Relaxed surfaces of Y2Ti2O7 (Fd-3m)

Miller indices refer to the conventional cell with roughly a = 10.1 Å. A slab's termination, or an adsorbate's site, needn't be the most stable one. Unless it was free, the lattice is the bulk crystal's, which may come from another functional.

A (100) slab with Ti2O4 beyond the crystal's formula (O32Ti10Y8), relaxed in r2SCAN:
50
Lattice="7.1379 0 0 0 7.1379 0 0 0 27.9182" pbc="T T F"
O 3.632 1.689 7.739
O 5.505 3.677 8.175
Ti 3.711 3.161 8.68
O 1.819 3.671 8.765
Ti 7.097 3.618 9.084
Y 3.867 0.075 9.194
O 3.996 5.038 10.047
O 2.034 0.02 10.167
O 3.862 2.174 10.248
O 6.919 2.248 10.258
O 6.921 4.967 10.253
O 5.333 0.046 10.842
Ti 5.271 5.332 11.383
Y 1.723 1.686 11.461
Ti 5.39 1.816 11.531
Y 1.703 5.483 11.455
O 5.353 3.598 12.315
O 1.791 3.577 12.615
O 3.933 1.477 12.745
O 6.821 1.488 12.723
O 3.873 5.691 12.679
O 6.827 5.708 12.707
O 1.785 0.037 13.129
Ti 0 0 13.959
Ti 3.569 0 13.959
Y 0 3.569 13.959
Y 3.569 3.569 13.959
O 5.353 7.101 14.789
O 0.311 1.429 15.211
O 3.265 1.447 15.239
O 0.317 5.65 15.195
O 3.205 5.661 15.173
O 5.347 3.561 15.303
O 1.785 3.54 15.604
Ti 1.748 5.322 16.388
Y 5.435 1.655 16.463
Ti 1.867 1.806 16.536
Y 5.415 5.452 16.457
O 1.805 7.092 17.076
O 0.217 2.171 17.665
O 0.219 4.89 17.66
O 3.276 4.964 17.671
O 5.104 7.118 17.751
O 3.142 2.1 17.871
Y 3.271 7.063 18.724
Ti 0.041 3.52 18.834
O 5.318 3.467 19.153
Ti 3.426 3.977 19.238
O 1.633 3.461 19.743
O 3.506 5.448 20.179

A (100) slab with Ti6O11 beyond the crystal's formula (O60Ti20Y14, net moment 1.9 μB), relaxed in r2SCAN:
94
Lattice="7.1379 0 0 0 14.2758 0 0 0 27.9182" pbc="T T F"
O 1.817 3.56 7.714
O 3.571 1.476 8.206
O 3.607 8.939 8.284
O 3.579 12.352 8.418
Ti 3.225 3.292 8.727
Y 0.172 3.16 9.129
O 3.688 5.344 9.138
Ti 3.601 10.619 9.094
Ti 3.559 14.136 9.051
Ti 3.578 7.277 9.162
O 5.071 3.069 9.868
O 0.002 5.013 10.089
O 2.181 3.068 10.188
O 2.176 7.486 10.25
O 2.172 14.176 10.211
O 4.96 14.208 10.19
O 4.93 7.442 10.288
O 2.21 10.603 10.275
O 4.956 10.631 10.272
O 0.028 1.63 10.732
Y 5.184 5.134 10.958
O 0.006 9.091 11.056
Ti 5.348 1.718 11.373
Y 1.559 5.588 11.442
Ti 1.763 1.634 11.545
Ti 1.747 9.015 11.519
Ti 5.386 8.936 11.601
Y 1.751 12.419 11.608
Y 5.429 12.446 11.596
O 3.586 1.733 12.216
O 3.563 8.956 12.388
O 5.665 3.229 12.497
O 3.517 5.37 12.491
O 1.585 0.189 12.737
O 5.648 0.285 12.662
O 1.408 3.109 12.653
O 1.452 7.495 12.709
O 3.598 12.444 12.682
O 5.672 7.532 12.772
O 5.626 10.41 12.845
O 1.552 10.434 12.865
O 0.008 12.462 12.996
O 0.026 5.353 13.135
Y 3.547 3.624 13.838
Ti 7.111 3.596 13.845
Ti 0 0 13.959
Y 3.569 0 13.959
Ti 0 7.138 13.959
Y 3.569 7.138 13.959
Ti 0.027 10.68 14.073
Y 3.591 10.652 14.08
O 7.112 8.923 14.783
O 7.13 1.814 14.923
O 5.586 3.841 15.053
O 1.512 3.866 15.073
O 1.466 6.744 15.146
O 3.54 1.832 15.236
O 5.686 6.781 15.209
O 5.553 14.087 15.181
O 5.73 11.167 15.265
O 1.49 13.991 15.256
O 3.621 8.906 15.427
O 1.473 11.047 15.421
O 3.575 5.319 15.53
O 3.552 12.543 15.702
Y 1.709 1.83 16.322
Y 5.387 1.857 16.31
Ti 1.752 5.34 16.317
Ti 5.391 5.261 16.4
Ti 5.375 12.642 16.374
Y 5.579 8.688 16.476
Ti 1.79 12.558 16.545
O 7.132 5.185 16.862
Y 1.954 9.142 16.96
O 7.11 12.646 17.186
O 2.182 3.645 17.646
O 4.928 3.673 17.643
O 2.208 6.833 17.63
O 2.178 0.068 17.728
O 4.966 0.1 17.707
O 4.962 6.79 17.668
O 4.957 11.208 17.731
O 7.135 9.263 17.829
O 2.067 11.207 18.05
Ti 3.537 3.656 18.824
Ti 3.56 6.999 18.757
O 3.45 8.931 18.781
Y 6.966 11.116 18.789
Ti 3.579 0.139 18.867
Ti 3.913 10.984 19.192
O 3.559 1.924 19.5
O 3.531 5.337 19.634
O 3.567 12.799 19.713
O 5.321 10.716 20.204

A (100) slab with Ti8O16 beyond the crystal's formula (O58Ti20Y12), relaxed in r2SCAN:
90
Lattice="7.1379 0 0 0 14.2758 0 0 0 27.0019" pbc="T T F"
O 0 5.257 7.821
O 0 12.586 7.822
O 0 1.766 8.008
Ti 0 3.552 8.614
Ti 0 6.958 8.625
O 0 8.943 8.587
Ti 0 14.27 8.638
Ti 0 10.908 8.661
O 1.352 6.782 9.743
O 5.786 6.782 9.743
O 3.569 8.945 9.661
O 1.377 3.568 9.773
O 5.761 3.568 9.773
O 1.352 11.094 9.786
O 5.786 11.094 9.786
O 1.377 14.248 9.804
O 5.761 14.248 9.804
O 3.569 5.175 10.448
O 3.569 12.677 10.569
Y 1.883 8.948 10.74
Y 5.255 8.948 10.74
Ti 1.835 5.309 10.994
Ti 5.303 5.309 10.994
Y 1.846 1.759 11.142
Y 5.292 1.759 11.142
Ti 1.823 12.535 11.084
Ti 5.315 12.535 11.084
O 0 5.296 11.821
O 0 12.552 11.887
O 0 8.944 12.108
O 0 1.768 12.185
O 2.149 6.736 12.188
O 4.989 6.736 12.188
O 2.085 3.853 12.276
O 5.053 3.853 12.276
O 2.122 11.092 12.268
O 5.016 11.092 12.268
O 2.063 14.009 12.356
O 5.075 14.009 12.356
O 3.569 1.795 12.603
O 3.569 8.926 12.652
Y 0 7.176 13.363
Ti 3.569 7.218 13.41
Y 0 3.569 13.501
Ti 3.569 3.569 13.501
Y 0 10.707 13.501
Ti 3.569 10.707 13.501
Y 0 14.238 13.639
Ti 3.569 14.196 13.592
O 3.569 5.343 14.399
O 3.569 12.488 14.35
O 2.063 7.405 14.646
O 5.075 7.405 14.646
O 2.085 3.285 14.726
O 5.053 3.285 14.726
O 2.122 10.321 14.734
O 5.016 10.321 14.734
O 2.149 0.401 14.814
O 4.989 0.401 14.814
O 0 5.37 14.817
O 0 12.469 14.894
O 0 8.861 15.115
O 0 1.842 15.181
Y 1.846 5.379 15.86
Y 5.292 5.379 15.86
Ti 1.823 8.879 15.918
Ti 5.315 8.879 15.918
Ti 1.835 1.829 16.008
Ti 5.303 1.829 16.008
Y 1.883 12.466 16.262
Y 5.255 12.466 16.262
O 3.569 8.736 16.433
O 3.569 1.963 16.553
O 1.377 3.57 17.229
O 5.761 3.57 17.229
O 1.377 7.166 17.198
O 5.761 7.166 17.198
O 1.352 10.32 17.216
O 5.786 10.32 17.216
O 1.352 0.356 17.259
O 5.786 0.356 17.259
O 3.569 12.468 17.341
Ti 0 10.506 18.341
Ti 0 0.18 18.377
Ti 0 3.586 18.388
Ti 0 7.143 18.364
O 0 12.471 18.415
O 0 5.372 18.994
O 0 1.881 19.181
O 0 8.828 19.18

A (100) slab with Ti6O17 beyond the crystal's formula (O66Ti20Y14, net moment 2 μB), relaxed in r2SCAN:
100
Lattice="7.1379 0 0 0 14.2758 0 0 0 27.9182" pbc="T T F"
O 3.606 12.701 7.647
O 3.533 1.916 7.76
O 5.402 10.607 8.246
O 5.595 3.719 8.252
Ti 3.616 11.243 8.547
O 1.721 10.714 8.616
Ti 3.798 3.299 8.782
Y 3.807 0.133 9.006
O 1.884 3.828 9.128
Ti 7.045 10.674 9.065
Ti 7.13 3.691 9.211
O 3.339 7.962 9.323
O 2.259 7.333 9.83
O 3.552 9.12 9.977
O 2.032 0.012 10.163
O 4.055 4.873 10.211
O 3.797 12.003 10.219
O 6.9 12.028 10.241
O 3.919 2.176 10.265
O 6.928 2.271 10.304
O 6.958 9.308 10.283
O 7.027 5.065 10.377
O 5.288 14.26 10.777
O 5.331 7.197 10.958
Y 2.119 5.28 11.117
Ti 5.352 5.403 11.417
Y 1.723 12.603 11.425
Y 1.751 1.662 11.455
Ti 5.367 1.803 11.521
Ti 5.455 8.89 11.501
Ti 5.342 12.498 11.479
Y 1.662 8.788 11.617
O 5.361 3.546 12.338
O 5.335 10.702 12.318
O 1.833 3.625 12.54
O 1.747 10.686 12.621
O 3.912 1.45 12.733
O 6.843 1.466 12.729
O 3.887 5.68 12.717
O 3.84 8.623 12.659
O 6.798 8.614 12.726
O 3.897 12.816 12.706
O 6.779 12.859 12.687
O 6.667 5.683 12.866
O 1.773 7.084 13.051
O 1.779 14.263 13.126
Y 7.135 3.632 13.844
Y 3.571 10.685 13.947
Ti 0 0 13.959
Ti 3.569 0 13.959
Y 3.567 3.591 13.971
Ti 0 7.138 13.959
Ti 3.569 7.138 13.959
Y 0.003 10.644 14.075
O 5.359 0.013 14.792
O 5.365 7.192 14.867
O 0.471 8.593 15.052
O 0.358 1.417 15.232
O 3.241 1.46 15.212
O 0.34 5.662 15.192
O 3.251 8.596 15.201
O 0.295 12.81 15.189
O 3.226 12.826 15.186
O 5.391 3.59 15.297
O 3.298 5.653 15.259
O 5.305 10.65 15.378
O 1.803 3.574 15.6
O 1.777 10.73 15.58
Y 5.476 5.488 16.301
Ti 1.796 1.778 16.439
Ti 1.683 5.386 16.417
Ti 1.771 12.473 16.397
Y 5.415 1.672 16.493
Ti 1.786 8.873 16.501
Y 5.387 12.614 16.463
Y 5.019 8.996 16.801
O 1.807 7.078 16.96
O 1.85 0.016 17.141
O 0.11 9.211 17.541
O 0.18 4.968 17.635
O 0.21 12.005 17.614
O 0.238 2.248 17.677
O 3.341 2.272 17.699
O 3.083 9.403 17.707
O 3.219 12.1 17.653
O 5.106 14.264 17.755
O 3.586 5.155 17.941
O 4.879 6.943 18.088
O 3.799 6.314 18.595
Ti 0.008 10.585 18.707
O 5.254 10.448 18.79
Ti 0.093 3.602 18.853
Y 3.331 14.143 18.912
Ti 3.339 10.977 19.136
O 5.417 3.562 19.303
Ti 3.522 3.033 19.371
O 1.736 3.669 19.672
O 1.543 10.557 19.666
O 3.605 12.36 20.158
O 3.532 1.575 20.271

A (100) slab with Ti4O14 beyond the crystal's formula (O84Ti24Y20), relaxed in r2SCAN:
128
Lattice="7.1379 0 0 0 14.2758 0 0 0 32.0492" pbc="T T F"
O 0 1.786 7.718
O 3.569 1.799 8.383
Ti 1.653 1.78 8.59
Ti 5.485 1.78 8.59
O 1.503 0.41 9.713
O 5.635 0.41 9.713
O 1.497 3.146 9.73
O 5.64 3.146 9.73
O 3.569 5.496 9.772
O 3.569 12.331 9.762
O 1.515 8.234 10.009
O 5.623 8.234 10.009
O 1.516 9.572 10.005
O 5.621 9.572 10.005
O 0 5.49 10.433
O 0 12.333 10.407
Y 3.569 3.708 10.741
Y 3.569 14.106 10.763
Ti 0 3.676 10.95
Ti 0 14.115 10.937
Y 3.569 6.991 11.118
Y 3.569 10.829 11.104
Ti 0 7.152 11.162
Ti 0 10.667 11.166
O 0 1.787 11.758
O 3.569 1.781 12.047
O 0 8.914 12.123
O 1.436 3.921 12.224
O 5.702 3.921 12.224
O 1.501 6.829 12.236
O 5.637 6.829 12.236
O 1.506 10.995 12.213
O 5.632 10.995 12.213
O 1.438 13.915 12.198
O 5.7 13.915 12.198
O 3.569 8.911 12.279
O 3.569 12.504 12.726
O 3.569 5.335 12.756
Y 1.751 1.771 13.286
Y 5.387 1.771 13.286
Ti 1.787 5.287 13.535
Ti 5.351 5.287 13.535
Ti 1.8 12.548 13.546
Ti 5.337 12.548 13.546
Y 1.795 8.915 13.561
Y 5.343 8.915 13.561
O 0 5.355 14.327
O 0 12.483 14.251
O 0 1.822 14.683
O 2.097 13.969 14.731
O 5.04 13.969 14.731
O 2.112 3.903 14.765
O 5.026 3.903 14.765
O 2.113 6.796 14.778
O 5.025 6.796 14.778
O 2.102 11.027 14.751
O 5.036 11.027 14.751
O 0 8.884 14.868
O 3.569 1.796 15.227
O 3.569 8.91 15.296
Y 0 0.042 15.962
Ti 3.569 0.069 16.048
Y 0 3.569 16.025
Ti 3.569 3.569 16.025
Ti 3.569 7.069 16.001
Y 0 10.707 16.025
Ti 3.569 10.707 16.025
Y 0 7.096 16.087
O 3.569 5.342 16.822
O 3.569 12.503 16.753
O 0 12.53 17.181
O 2.113 0.342 17.271
O 5.025 0.342 17.271
O 2.112 3.235 17.284
O 5.026 3.235 17.284
O 2.097 7.445 17.318
O 5.04 7.445 17.318
O 2.102 10.387 17.298
O 5.036 10.387 17.298
O 0 5.316 17.366
O 0 1.783 17.723
O 0 8.931 17.798
Ti 1.787 1.851 18.514
Ti 5.351 1.851 18.514
Ti 1.8 8.866 18.503
Ti 5.337 8.866 18.503
Y 1.795 12.499 18.488
Y 5.343 12.499 18.488
Y 1.751 5.367 18.763
Y 5.387 5.367 18.763
O 3.569 1.803 19.294
O 3.569 8.91 19.323
O 1.501 0.309 19.814
O 5.637 0.309 19.814
O 1.436 3.217 19.825
O 5.702 3.217 19.825
O 1.506 10.419 19.836
O 5.632 10.419 19.836
O 3.569 12.503 19.77
O 1.438 7.499 19.851
O 5.7 7.499 19.851
O 0 12.5 19.926
O 3.569 5.357 20.002
O 0 5.351 20.291
Y 3.569 0.147 20.932
Y 3.569 10.585 20.945
Ti 0 10.747 20.883
Ti 0 14.262 20.887
Ti 0 3.462 21.1
Ti 0 7.298 21.113
Y 3.569 3.43 21.308
Y 3.569 7.308 21.287
O 0 1.648 21.617
O 0 9.081 21.643
O 1.516 11.841 22.044
O 5.621 11.841 22.044
O 1.515 13.18 22.041
O 5.623 13.18 22.041
O 3.569 1.642 22.277
O 1.497 3.992 22.319
O 5.64 3.992 22.319
O 1.503 6.728 22.336
O 5.635 6.728 22.336
O 3.569 9.083 22.287
Ti 1.653 5.358 23.46
Ti 5.485 5.358 23.46
O 3.569 5.339 23.666
O 0 5.352 24.332

A (100) slab with Ti4O14 beyond the crystal's formula (O84Ti24Y20, net moment 4 μB), relaxed in r2SCAN:
128
Lattice="7.1379 0 0 0 14.2758 0 0 0 32.0492" pbc="T T F"
O 0 1.746 7.67
O 3.569 1.864 8.449
Ti 1.633 1.757 8.571
Ti 5.505 1.757 8.571
O 1.496 0.402 9.701
O 5.642 0.402 9.701
O 1.451 3.132 9.686
O 5.687 3.132 9.686
O 3.569 5.466 9.783
O 3.569 12.33 9.772
O 1.549 8.235 9.989
O 5.589 8.235 9.989
O 1.549 9.554 9.983
O 5.588 9.554 9.983
O 0 5.497 10.403
O 0 12.33 10.396
Y 3.569 3.603 10.539
Y 3.569 14.085 10.773
Ti 0 14.106 10.942
Ti 0 3.689 10.958
Y 3.569 10.829 11.102
Y 3.569 6.932 11.155
Ti 0 7.13 11.177
Ti 0 10.679 11.188
O 0 1.794 11.751
O 3.569 1.795 12.033
O 0 8.91 12.096
O 1.44 3.936 12.207
O 5.698 3.936 12.207
O 1.492 6.819 12.234
O 5.646 6.819 12.234
O 1.504 10.991 12.209
O 5.634 10.991 12.209
O 1.438 13.915 12.194
O 5.7 13.915 12.194
O 3.569 8.892 12.281
O 3.569 12.499 12.731
O 3.569 5.376 12.849
Y 1.753 1.794 13.272
Y 5.385 1.794 13.272
Ti 1.788 5.279 13.546
Ti 5.35 5.279 13.546
Y 1.8 8.912 13.564
Y 5.338 8.912 13.564
Ti 1.804 12.555 13.555
Ti 5.334 12.555 13.555
O 0 5.349 14.348
O 0 12.485 14.251
O 0 1.822 14.673
O 2.104 13.97 14.727
O 5.034 13.97 14.727
O 2.108 3.882 14.76
O 5.03 3.882 14.76
O 2.1 6.805 14.786
O 5.038 6.805 14.786
O 2.102 11.028 14.751
O 5.036 11.028 14.751
O 0 8.885 14.863
O 3.569 1.795 15.246
O 3.569 8.913 15.291
Y 0 0.046 15.96
Y 0 3.569 16.025
Ti 3.569 3.569 16.025
Ti 3.569 7.067 15.992
Y 0 10.707 16.025
Ti 3.569 10.707 16.025
Ti 3.569 0.071 16.057
Y 0 7.092 16.089
O 3.569 5.343 16.803
O 3.569 12.501 16.758
O 0 12.528 17.186
O 2.1 0.333 17.263
O 5.038 0.333 17.263
O 2.108 3.256 17.289
O 5.03 3.256 17.289
O 2.104 7.444 17.322
O 5.034 7.444 17.322
O 2.102 10.386 17.298
O 5.036 10.386 17.298
O 0 5.316 17.376
O 0 1.789 17.701
O 0 8.928 17.799
Ti 1.788 1.859 18.503
Ti 5.35 1.859 18.503
Ti 1.804 8.858 18.494
Ti 5.334 8.858 18.494
Y 1.8 12.502 18.486
Y 5.338 12.502 18.486
Y 1.753 5.344 18.777
Y 5.385 5.344 18.777
O 3.569 1.762 19.2
O 3.569 8.915 19.318
O 1.492 0.319 19.815
O 5.646 0.319 19.815
O 1.44 3.202 19.843
O 5.698 3.202 19.843
O 1.504 10.423 19.841
O 5.634 10.423 19.841
O 3.569 12.521 19.768
O 1.438 7.499 19.856
O 5.7 7.499 19.856
O 3.569 5.343 20.017
O 0 12.504 19.954
O 0 5.343 20.298
Ti 0 0.008 20.872
Y 3.569 0.206 20.894
Y 3.569 10.585 20.947
Ti 0 10.735 20.862
Ti 0 3.448 21.091
Ti 0 7.308 21.108
Y 3.569 7.329 21.276
Y 3.569 3.535 21.51
O 0 1.641 21.646
O 0 9.084 21.653
O 1.549 11.859 22.066
O 5.588 11.859 22.066
O 1.549 13.178 22.06
O 5.589 13.178 22.06
O 3.569 1.672 22.266
O 1.496 6.736 22.348
O 5.642 6.736 22.348
O 3.569 9.084 22.277
O 1.451 4.006 22.363
O 5.687 4.006 22.363
Ti 1.633 5.381 23.478
Ti 5.505 5.381 23.478
O 3.569 5.274 23.6
O 0 5.392 24.379
